Relaxed structures: GaIn on amorphous Al2O3

The learned potential PET-MAD made the oxide and the electrode by melting and quenching. DFT then relaxed the atoms toward forces of 0.1 eV/Å.

A periodic stack of oxide and electrode (Al58Ga27In27O87), relaxed in r2SCAN:
199
Lattice="10.5 0 0 0 10.5 0 0 0 27.6095" pbc="T T T"
O 7.55 8.498 0.051
Al 9.86 3.416 0.397
O 1.882 6.031 0.535
O 6.901 5.772 0.672
Al 0.232 6.438 0.683
O 1.145 3.296 1.049
O 4.27 1.778 1.189
O 9.053 1.978 1.2
O 4.092 4.694 1.2
O 9.807 5.024 1.318
O 6.66 0.285 1.421
O 6.506 3.297 1.367
O 2.429 9.657 1.36
Al 4.875 10.473 1.478
Al 9.917 0.433 1.577
Al 7.377 1.832 1.762
Al 7.253 9.082 1.752
O 0.235 7.775 1.907
Al 4.838 3.257 1.991
Al 2.788 5.638 1.953
O 5.468 8.706 1.957
O 0.827 1.115 2.305
Al 6.931 5.974 2.439
Al 1.78 8.433 2.445
O 8.929 9.687 2.396
O 7.763 7.532 2.64
O 3.055 7.266 2.693
Al 1.305 2.951 2.786
Al 2.388 0.439 2.881
Al 9.528 4.793 3.063
O 4.153 0.096 3.166
Al 4.696 7.743 3.238
Al 9.397 7.971 3.182
O 2.072 4.729 3.309
O 7.809 4.68 3.276
O 5.447 6.146 3.374
O 7.407 1.925 3.481
O 2.573 2.074 3.649
O 10.295 3.341 3.675
O 5.262 3.511 3.684
O 9.869 6.279 3.805
O 1.545 9.576 3.818
Al 7.051 3.487 4.385
Al 4.815 4.867 4.802
O 4.74 8.609 4.779
Al 4.817 10.389 4.823
O 9.63 0.656 4.916
Al 7.869 1.029 4.938
O 9.834 8.387 4.905
Al 2.268 5.219 5.112
Al 0.298 9.821 5.147
Al 10.045 2.413 5.22
O 6.416 0.251 5.325
O 3.715 6.258 5.295
Al 2.716 2.278 5.411
Al 9.974 6.659 5.541
O 8.316 2.719 5.569
O 3.391 3.883 5.573
O 6.345 4.587 5.659
O 3.532 0.715 5.867
O 1.08 2.422 5.958
O 0.963 5.884 5.986
Al 4.484 7.586 6.231
O 8.669 6.165 6.5
O 1.059 9.91 6.691
Al 7.059 5.746 6.811
O 5.846 6.925 7.009
Al 2.713 10.2 7.155
O 3.613 8.697 7.26
In 7.904 0.032 8.496
In 0.976 5.173 8.59
In 7.5 3.133 8.698
Ga 0.119 9.998 8.779
In 0.027 2.335 9.114
Ga 3.72 8.715 9.346
In 5.19 0.912 9.58
Ga 1.278 7.724 9.61
Ga 2.373 0.547 9.662
Ga 6.683 5.977 9.821
Ga 6.222 8.576 9.855
In 8.979 7.835 10.061
Ga 5.158 3.724 10.213
In 2.455 3.25 10.663
In 9.129 4.811 10.701
In 3.999 6.282 10.677
Ga 7.652 0.074 11.381
Ga 7.189 2.738 11.668
Ga 1.202 9.442 11.701
In 1.15 5.912 11.9
Ga 3.539 0.272 12.184
In 10.026 1.659 12.161
Ga 6.168 8.91 12.866
Ga 8.178 6.892 12.983
Ga 9.333 9.351 12.975
Ga 5.566 6.42 13.225
Ga 5.554 3.896 13.327
In 3.303 8.092 13.355
Ga 3.184 2.833 13.498
Ga 8.315 4.247 13.594
In 5.9 1.029 13.701
In 0.578 3.816 14.092
In 1.426 0.433 14.241
In 0.438 7.418 14.337
Ga 8.779 5.915 15.681
Ga 4.362 6.579 15.714
Ga 3.421 1.501 15.973
Ga 4.456 3.974 15.972
In 8.067 9.628 16.004
Ga 7.151 3.878 16.125
Ga 8.959 1.893 16.219
In 4.76 9.418 16.194
Ga 6.745 7.232 16.59
Ga 2.151 8.311 16.559
Ga 0.28 10.362 16.746
In 1.781 5.44 16.828
In 6.207 1.367 16.944
In 1.028 2.677 17.113
In 10.023 7.621 17.544
In 9.303 4.541 18.118
In 2.48 0.217 18.443
In 6.154 5.153 18.574
In 3.918 3 18.732
In 3.875 7.285 18.692
O 2.458 3.756 20.404
O 3.635 8.559 20.817
Al 8.514 4.352 20.889
O 6.87 5.038 20.914
O 6.65 10.134 21.108
O 9.224 8.19 21.229
Al 1.572 2.504 21.257
O 8.16 2.566 21.257
Al 2.347 5.242 21.315
O 0.05 3.429 21.439
O 1.443 6.823 21.424
Al 5.09 9.24 21.485
O 0.55 1.018 21.642
O 6.121 7.718 21.561
Al 7.661 8.696 21.644
Al 7.049 1.266 21.829
Al 5.719 5.984 21.781
O 3.98 5.635 21.869
O 9.422 5.489 22.113
Al 10.238 7.086 22.062
Al 9.606 1.956 22.176
Al 2.671 7.983 22.172
O 2.65 1.831 22.649
O 5.667 1.907 22.559
O 8.495 0.617 22.788
O 1.635 9.2 22.923
O 4.48 9.903 22.949
Al 1.552 0.453 22.976
O 1.773 4.737 23
Al 0.009 4.396 23.104
Al 4.221 2.149 23.438
O 7.625 8.646 23.441
O 6.13 5.908 23.571
O 9.989 2.796 23.714
O 3.216 7.207 23.688
Al 3.277 5.352 23.764
O 4.394 3.874 23.916
O 10.466 7.391 23.908
Al 6.579 7.493 24.248
Al 8.327 10.129 24.25
Al 5.999 4.371 24.498
Al 0.843 8.891 24.546
Al 5.082 10.117 24.539
O 0.78 0.259 24.576
O 7.373 3.261 24.565
O 9.808 4.981 24.78
O 6.737 0.128 24.89
O 4.295 1.185 25
O 5.226 8.375 25.008
Al 9.196 3.329 25.234
Al 9.425 6.619 25.205
O 9.463 9.197 25.287
O 8.856 1.315 25.546
Al 7.139 1.727 25.46
O 3.16 5.686 25.527
Al 3.651 7.456 25.494
O 7.612 6.891 25.58
O 2.261 8.702 25.89
Al 0.049 0.892 26.099
O 5.715 4.731 26.22
O 0.202 2.773 26.426
O 3.414 3.229 26.713
Al 4.473 1.704 26.834
O 6.171 2.228 26.775
O 1.794 0.927 26.901
O 8.502 3.82 26.897
Al 4.04 5.072 26.94
O 9.973 7.179 26.867
O 4.693 6.942 27.011
Al 9.161 8.8 26.979
Al 6.5 7.057 27.112
Al 1.85 2.671 27.183
Al 2.633 9.91 27.21
O 4.346 10.367 27.277
Al 6.84 4.063 27.422
O 10.052 10.239 27.54

A periodic stack of oxide and electrode (Al58Ga27In27O87), relaxed in r2SCAN:
199
Lattice="10.5 0 0 0 10.5 0 0 0 28.19" pbc="T T T"
O 2.919 4.305 0.053
Al 3.126 6.132 0.057
O 6.486 3.865 0.191
O 9.334 4.805 0.204
Al 0.593 0.749 0.352
O 6.788 6.343 0.361
Al 6.052 2.16 0.465
O 4.27 1.736 0.622
O 1.995 10.104 0.786
Al 3.812 10.468 0.771
O 1.349 6.34 0.882
Al 2.915 2.839 0.952
Al 1.414 8.187 0.968
Al 7.755 5.031 1.113
Al 5.939 7.847 1.08
O 10.05 8.509 1.212
Al 10.438 5.515 1.403
O 4.324 6.835 1.418
O 5.197 9.668 1.559
O 10.434 1.384 1.874
O 6.513 1.674 2.085
O 9.024 6.342 2.186
O 8.324 9.992 2.503
O 0.495 4.366 2.601
O 6.875 7.901 2.564
O 2.193 8.071 2.608
Al 8.737 8.21 2.64
Al 6.561 10.425 2.604
O 2.538 2.615 2.659
O 7.648 4.346 2.72
Al 0.75 2.642 2.844
Al 3.528 6.844 3.055
Al 9.479 0.661 3.339
Al 6.896 2.921 3.483
O 2.932 5.251 3.598
Al 8.34 5.735 3.818
O 8.117 1.681 3.998
O 5.148 3.204 3.985
Al 1.325 8.612 4.03
Al 3.326 3.45 4.146
O 10.46 9.735 4.146
O 0.133 1.837 4.243
Al 1.091 5.208 4.22
O 6.069 9.855 4.181
O 8.68 7.589 4.338
Al 6.294 7.911 4.323
O 4.451 7.62 4.422
O 6.668 6.109 4.552
O 9.776 5.111 4.703
O 1.164 6.978 4.768
O 2.499 9.512 4.962
O 1.681 3.71 5.085
O 7.297 3.578 5.342
O 3.649 2.027 5.51
Al 8.184 1.994 5.81
Al 0.64 2.422 5.813
Al 5.331 2.75 5.8
Al 2.984 0.459 5.908
Al 3.644 8.392 5.859
Al 6.143 10.167 5.928
Al 6.591 5.121 6.029
Al 10.376 10.11 5.997
Al 8.485 7.689 6.143
O 6.903 8.52 6.066
O 8.924 0.448 6.211
O 6.426 1.385 6.243
O 1.263 0.813 6.415
O 4.42 9.926 6.442
O 9.637 3.058 6.538
Al 9.56 4.846 6.457
Al 1.012 7.138 6.623
O 10.142 8.401 6.59
O 5.206 4.27 6.654
O 8.135 5.935 6.681
O 2.592 7.675 6.993
O 0.37 5.662 7.224
In 5.322 6.71 8.76
In 3.427 4.167 9.26
In 7.95 8.05 9.761
In 0.649 5.154 9.951
Ga 7.132 0.121 10.603
Ga 1.696 1.918 10.67
Ga 8.184 5.296 10.75
Ga 0.227 7.827 10.809
Ga 9.835 2.881 10.867
In 9.841 0.026 11.026
In 4.532 1.624 10.951
Ga 7.313 2.675 11.002
In 3.059 6.92 11.018
Ga 5.509 4.516 11.144
Ga 4.935 9.288 11.136
In 2.223 9.779 11.367
Ga 5.93 6.97 11.695
In 2.743 4.068 12.343
In 8.509 7.866 12.744
In 0.014 5.498 13.093
In 6.993 0.532 13.402
In 0.236 1.929 13.569
Ga 4.376 1.816 13.934
Ga 7.942 3.625 13.884
Ga 4.843 7.264 14.281
Ga 2.17 8.282 14.255
In 5.367 4.599 14.436
Ga 4.586 9.78 14.619
Ga 2.676 5.739 14.812
In 9.834 9.64 14.802
Ga 7.904 6.116 15.029
Ga 2.402 3.136 15.145
Ga 7.092 8.725 15.163
In 2.083 0.319 15.373
In 8.228 1.562 15.837
In 10.182 3.981 15.831
In 0.248 6.937 15.992
Ga 5.463 2.318 16.198
In 5.11 7.454 17.488
Ga 7.549 5.406 17.652
In 2.675 5.429 17.833
Ga 5.203 4.498 17.911
Ga 4.16 10.357 17.851
In 6.871 10.224 18.023
Ga 1.591 0.415 18.166
Ga 3.722 2.389 18.276
Ga 9.379 0.967 18.391
In 10.071 8.83 18.411
Ga 8.855 3.442 18.512
In 1.048 3.066 18.628
In 2.487 8.253 18.584
Ga 7.597 7.662 18.805
In 10.381 5.901 18.948
In 6.427 2.375 19.399
O 3.797 8.771 20.932
O 6.902 7.585 20.991
O 0.75 2.632 21.118
O 6.278 3.276 21.55
O 2.224 5.285 21.46
O 0.913 10 21.482
Al 5.229 7.953 21.555
Al 0.874 6.506 21.743
Al 0.274 1.136 21.807
O 4.891 6.112 21.815
O 9.853 7.514 21.888
Al 2.461 9.308 21.915
O 9.201 0.401 22.048
Al 1.326 3.873 22.144
Al 6.17 4.919 22.134
Al 8.1 7.255 22.229
Al 9.849 9.267 22.487
Al 3.611 5.082 22.608
O 1.976 7.703 22.606
O 7.024 0.83 22.999
O 2.784 3.459 23.039
O 7.558 5.691 22.983
O 5.468 9.028 22.989
Al 6.166 2.348 23.112
O 0.392 5.127 23.09
O 8.217 8.653 23.293
O 2.744 10.372 23.383
Al 8.706 1.375 23.591
O 0.155 1.595 23.607
O 5.204 4.249 23.568
O 4.75 1.454 23.91
O 7.764 3.009 23.921
Al 7.015 9.797 23.855
O 0.19 9.463 24.037
Al 4.431 10.027 24.073
O 3.436 5.929 24.202
Al 2.54 7.408 24.236
Al 3.423 2.483 24.34
Al 1.273 0.409 24.505
Al 7.723 4.676 24.503
Al 0.338 5.444 24.81
O 3.523 8.614 25.038
O 8.406 0.368 25.072
O 1.024 7.053 25.11
Al 4.614 5.036 25.228
O 5.895 9.85 25.257
O 2.154 1.765 25.351
O 9.172 5.174 25.381
Al 0.147 8.587 25.545
O 3.731 3.58 25.726
O 6.42 5.033 25.695
O 0.897 4.344 26.148
O 1.366 9.828 26.131
Al 8.459 1.111 26.648
Al 2.188 3.178 26.599
O 9.454 8.109 26.636
Al 2.905 9.095 26.603
O 9.096 2.649 26.698
Al 9.709 4.182 26.787
O 4.422 5.921 26.916
Al 6.027 9.997 26.971
O 4.265 9.966 27.322
O 6.766 1.078 27.411
Al 5.992 5.294 27.392
O 2.55 7.832 27.736
O 9.553 0.166 27.756
O 1.618 2.157 28.047
O 7.052 8.915 28.013
Al 8.938 8.98 27.997

A periodic stack of oxide and electrode (Al58Ga27In27O87), relaxed in r2SCAN:
199
Lattice="10.5 0 0 0 10.5 0 0 0 27.944" pbc="T T T"
O 4.711 2.309 0.168
O 10.298 7.283 0.23
O 4.024 5.244 0.338
O 5.992 10.309 0.327
O 6.787 4.206 0.502
Al 5.893 8.606 0.477
O 0.603 1.495 0.64
Al 0.712 3.279 0.716
Al 5.135 3.942 0.755
O 7.583 8.078 0.883
Al 5.73 1.206 1.245
Al 2.448 5.185 1.158
O 0.504 9.495 1.307
O 9.714 3.714 1.36
O 4.479 8.21 1.389
Al 8.034 3.57 1.505
O 2.232 3.526 1.764
O 7.362 1.851 1.86
O 1.702 6.489 2.042
Al 0.373 7.786 1.99
Al 0.801 0.526 2.132
O 4.874 3.909 2.537
O 4.706 1.305 2.7
O 9.308 7.054 2.743
Al 7.682 7.806 2.726
O 6.197 6.736 2.794
O 2.301 0.946 2.908
Al 3.311 2.663 2.924
Al 8.116 0.771 3.032
O 7.877 4.56 3.003
Al 4.631 7.611 2.98
O 7.524 9.595 3.119
O 9.894 0.806 3.167
Al 6.148 4.99 3.228
Al 3.744 0.158 3.643
Al 9.274 5.532 3.711
O 3.74 6.282 3.727
O 1.06 8.125 3.797
Al 1.936 6.507 3.867
O 4.338 9.034 4.061
O 0.486 5.44 4.239
O 2.735 3.232 4.572
O 7.561 7.667 4.738
O 7.954 1.056 4.809
Al 9.933 0.762 4.991
O 6.03 5.027 4.969
Al 7.631 9.418 4.951
O 3.729 0.859 5.23
Al 0.367 8.765 5.323
O 9.325 9.601 5.325
O 10.248 2.452 5.41
O 8.726 5.337 5.412
O 1.063 10.434 5.479
Al 4.086 5.864 5.577
O 2.345 6.262 5.691
Al 1.35 3.119 5.811
Al 6.947 6.396 5.782
Al 3.864 2.606 5.95
Al 4.792 8.986 5.897
O 5.189 7.242 5.99
O 6.299 9.965 5.968
Al 0.651 5.95 6.052
Al 9.236 3.799 6.182
Al 6.993 1.293 6.38
O 5.535 2.284 6.367
Al 2.493 0.331 6.46
O 4.264 4.344 6.517
O 0.078 7.508 6.487
Al 6.131 3.998 6.58
O 7.755 3.055 6.66
O 0.407 4.364 6.749
O 2.361 2.115 6.868
O 3.453 9.432 6.945
O 6.821 5.514 7.331
In 9.424 8.04 8.601
In 0.44 0.081 8.801
In 7.808 0.438 8.953
Ga 7.477 6.092 9.053
In 3.302 9.24 9.356
Ga 9.967 2.481 10.044
Ga 3.462 6.471 9.996
Ga 0.959 6.845 10.099
In 6.165 8.547 10.122
Ga 1.669 4.307 10.245
Ga 9.556 5.057 10.197
In 7.218 3.231 10.351
Ga 4.24 3.697 10.434
In 5.178 0.896 10.463
In 2.249 1.559 10.588
Ga 5.763 5.758 10.795
Ga 1.088 9.303 11.203
Ga 9.123 10.28 11.245
Ga 9.613 2.246 12.821
Ga 8.993 5.017 12.961
In 3.382 6.696 13.015
Ga 5.423 9.044 13.024
Ga 1.165 4.244 13.081
Ga 0.448 7.038 13.104
In 8.155 7.892 13.121
Ga 2.698 9.617 13.242
Ga 6.337 5.548 13.338
In 4.129 3.733 13.367
Ga 7.035 3.005 13.601
Ga 4.848 1.06 13.674
Ga 2.046 1.659 13.687
Ga 10.421 9.798 13.766
In 7.646 0.257 14.006
In 5.52 7.389 15.34
In 10.245 2.115 15.505
In 2.221 5.21 15.571
Ga 2.589 8.521 15.559
In 9.61 5.12 15.951
In 4.057 2.541 16.579
Ga 6 0.562 16.657
In 8.855 8.283 16.726
In 7.047 3.143 16.762
Ga 8.532 0.546 17.247
Ga 0.932 7.226 17.319
Ga 3.521 10.315 17.281
Ga 1.607 1.959 17.537
In 4.591 5.144 17.543
In 7.271 5.949 17.541
In 0.658 9.981 17.477
In 6.2 8.732 17.986
In 3.487 7.708 18.424
In 9.487 3.022 18.543
In 1.882 4.548 18.547
In 9.746 6.038 19.195
O 3.677 7.629 20.782
O 5.437 10.194 20.925
O 9.012 2.985 21.091
O 2.114 4.944 21.125
Al 2.523 6.565 21.531
Al 4.246 9.114 21.536
O 6.154 2.637 21.597
O 0.96 7.45 21.638
O 0.996 2.184 21.682
O 2.625 10.017 21.665
Al 6.331 0.829 21.837
Al 7.628 3.687 21.764
O 7.53 5.501 21.797
Al 8.96 6.638 21.777
O 10.352 10.385 21.878
Al 9.78 1.711 22.042
Al 1.096 9.15 21.982
O 3.375 2.482 22.111
Al 1.917 3.611 22.145
O 8.374 8.214 22.126
O 8.055 0.737 22.169
Al 2.276 1.105 22.3
Al 4.819 3.311 22.557
O 4.87 5.03 22.558
Al 8.845 9.743 22.647
Al 6.418 5.453 23.191
O 4.622 8.641 23.221
O 9.761 6.24 23.403
O 2.627 6.631 23.352
O 5.63 0.666 23.483
O 7.337 3.851 23.605
Al 0.898 7.037 23.697
O 0.957 8.797 23.726
O 9.9 2.376 23.794
O 1.732 0.837 23.974
O 1.872 3.75 23.961
Al 4.098 7.147 24.209
O 4.784 3.17 24.412
O 6.017 6.682 24.368
O 9.226 10.018 24.381
Al 5.014 9.783 24.601
Al 8.536 3.053 24.701
Al 5.78 1.782 24.842
Al 1.056 2.283 24.838
Al 0.514 10.153 24.792
Al 3.298 3.994 25.061
Al 9.426 5.939 25.155
O 6.691 9.344 25.333
O 7.499 1.676 25.396
O 3.818 5.664 25.512
O 0.592 6.481 25.459
O 3.862 8.553 25.492
O 4.703 0.728 25.741
O 9.113 4.345 25.67
Al 6.743 7.599 25.659
Al 8.114 10.452 25.679
O 0.227 1.145 25.967
O 2.612 2.706 26.127
O 8.406 7.191 26.077
O 0.962 9.262 26.3
Al 2.645 9.001 26.739
Al 3.607 1.427 26.94
Al 4.12 6.515 27.054
O 5.668 7.39 27.056
O 9.02 9.879 27.138
Al 0.986 6.484 27.152
Al 0.349 0.069 27.45
O 2.555 7.315 27.38
O 2.754 0.047 27.533
Al 8.876 8.139 27.611
O 1.272 4.839 27.792

A periodic stack of oxide and electrode (Al58Ga27In27O87), relaxed in r2SCAN:
199
Lattice="10.5 0 0 0 10.5 0 0 0 28.8528" pbc="T T T"
O 7.974 10.088 0.043
O 4.656 3.193 0.109
Al 3.808 1.622 0.22
O 5.042 0.234 0.543
Al 9.476 5.726 0.491
O 5.755 7.89 0.45
O 8.899 3.992 0.735
Al 2.339 5.974 0.689
O 1.269 9.978 0.715
Al 9.859 10.005 0.673
Al 6.241 3.593 0.759
Al 4.283 9.004 0.753
Al 6.744 0.391 1.005
O 9.925 1.229 1.014
O 8.286 6.774 1.038
O 7.153 2.123 1.062
O 0.626 5.588 1.077
O 2.96 7.522 1.26
Al 1.312 1.223 1.455
Al 6.697 6.806 1.601
O 5.852 5.161 1.672
Al 8.991 2.51 1.815
O 3.166 1.706 2.014
O 2.743 4.922 2.146
O 9.6 9.088 2.146
O 0.511 2.837 2.533
O 4.14 9.333 2.534
Al 1.008 4.561 2.594
O 6.919 10.071 2.621
Al 4.381 5.143 2.741
Al 3.172 7.922 2.964
O 1.034 0.396 3.154
O 7.026 7.473 3.248
Al 8.168 8.884 3.199
O 8.285 2.451 3.389
Al 0.343 9.29 3.436
O 4.403 6.728 3.487
Al 3.821 2.287 3.551
Al 5.379 10.03 3.634
O 4.722 3.842 3.836
O 1.656 8.118 3.832
O 5.28 1.286 3.921
O 0.234 5.088 3.994
Al 0.865 1.883 4.1
Al 7.024 1.85 4.425
O 2.373 2.744 4.547
O 9.412 8.898 4.508
Al 5.775 7.303 4.561
O 5.336 8.903 4.912
O 7.673 0.511 5.287
O 0.192 1.09 5.515
O 6.016 5.841 5.529
Al 5.314 4.187 5.571
O 2.367 5.926 5.573
Al 1.675 7.522 5.63
O 6.686 3.08 5.686
Al 10.403 5.286 5.671
Al 2.455 4.19 5.885
O 8.737 4.931 6.102
O 0.028 7.026 6.141
Al 9.05 0.773 6.231
Al 9.301 8.319 6.212
O 1.866 9.1 6.334
O 3.981 3.818 6.54
O 0.816 3.952 6.59
O 7.773 7.648 6.555
Al 7.403 6.008 6.696
Al 0.947 10.447 6.829
Al 7.9 3.555 6.905
O 9.738 9.833 7.045
O 9.05 2.276 7.219
Al 0.24 2.774 7.873
O 7.028 4.746 7.885
O 1.225 1.265 7.961
In 4.684 2.131 9.288
Ga 2.099 1.028 9.864
In 5.63 9.825 10.009
In 7.176 4.772 10.206
Ga 8.446 9.891 10.368
In 10.208 3.583 10.461
Ga 8.069 1.919 10.837
Ga 4.331 4.741 10.776
Ga 7.407 7.523 10.852
In 2.616 8.927 10.865
Ga 4.825 7.193 10.962
Ga 10.42 8.392 11.019
In 1.796 6.073 11.145
Ga 2.303 3.218 11.322
Ga 9.434 6.001 11.315
In 0.091 0.747 11.743
Ga 5.898 2.852 11.759
In 4.112 0.763 12.204
In 7.18 9.889 12.863
Ga 6.374 6.987 13.535
Ga 1.633 3.478 13.943
Ga 9.04 6.157 13.936
In 4.288 4.614 13.979
In 3.535 7.485 14.042
Ga 0.601 8.567 14.09
Ga 6.618 2.756 14.34
Ga 1.169 5.96 14.367
Ga 2.783 10.09 14.445
Ga 0.672 1.048 14.548
In 9.397 3.508 14.525
Ga 5.439 0.576 14.8
Ga 8.604 8.463 14.851
In 8.541 0.718 15.291
In 3.4 2.196 15.683
In 6.746 5.19 15.716
In 5.834 8.587 15.859
In 1.981 6.872 17.092
In 9.789 5.81 17.242
Ga 0.319 9.016 17.407
Ga 0.877 1.014 17.481
Ga 9.806 3.045 17.564
Ga 8.383 8.337 17.554
In 1.849 4.031 17.694
In 3.324 9.339 17.849
Ga 5.842 0.947 17.85
In 4.674 6.531 18
In 7.242 3.228 18.371
In 8.63 0.543 18.54
Ga 3.304 1.489 18.495
Ga 6.126 8.886 18.729
In 4.519 3.854 19.043
In 7.409 6.041 19.044
In 1.02 0.981 20.448
O 9.261 5.897 20.518
In 5.314 0.145 20.677
Al 9.935 4.555 21.431
O 0.073 2.928 21.495
Al 10.035 7.166 21.453
O 0.703 8.423 21.466
O 4.129 4.079 21.625
O 0.569 5.734 22.162
O 2.532 1.364 22.255
O 8.7 8.041 22.32
O 8.711 0.789 22.425
O 6.588 6.133 22.353
Al 5.024 5.26 22.543
Al 3.181 2.952 22.573
O 8.634 3.988 22.63
Al 9.412 2.321 22.689
O 3.717 6.378 23.028
Al 1.34 8.827 22.992
Al 8.967 9.706 23.003
O 3.021 9.298 23.13
Al 3.842 0.458 23.174
Al 2.011 5.797 23.151
Al 7.242 7.571 23.346
Al 7.463 4.981 23.421
O 2.288 4.097 23.676
O 5.927 4.247 23.844
O 4.185 2.206 23.859
O 5.604 8.045 23.949
O 0.083 9.749 23.881
O 1.568 7.322 24.02
Al 3.831 7.928 23.978
O 7.677 9.28 24.163
O 9.731 2.347 24.471
O 7.947 6.275 24.548
O 4.626 10.423 24.784
Al 5.467 2.846 24.858
Al 6.102 9.493 24.878
O 6.853 1.937 25.332
Al 2.815 3.983 25.39
O 10.408 5.283 25.429
Al 8.502 1.656 25.629
Al 10.431 3.535 25.619
Al 10.452 9.612 25.641
O 2.563 5.682 25.711
Al 1.044 6.706 25.692
O 10.124 7.849 25.724
O 3.545 8.199 25.714
O 1.554 2.88 26.072
O 4.423 3.701 26.092
Al 8.914 6.561 26.052
O 8.971 0.014 26.164
Al 4.079 9.844 26.508
O 1.34 10.297 26.561
O 5.845 9.281 26.673
O 9.154 2.909 26.774
Al 3.358 6.819 26.912
O 5.154 6.358 26.997
O 7.8 7.725 26.977
Al 2.005 1.422 27.055
O 3.706 1.003 27.166
O 1.622 7.327 27.375
Al 8.47 9.296 27.43
Al 6.123 7.708 27.511
Al 4.827 4.579 27.623
O 9.136 5.557 27.578
Al 8.368 3.999 27.869
O 6.649 4.248 27.983
O 10.103 9.024 28.044
Al 1.504 9.032 28.055
O 3.409 9.029 28.053
O 3.314 5.435 28.221
O 1.974 1.9 28.735
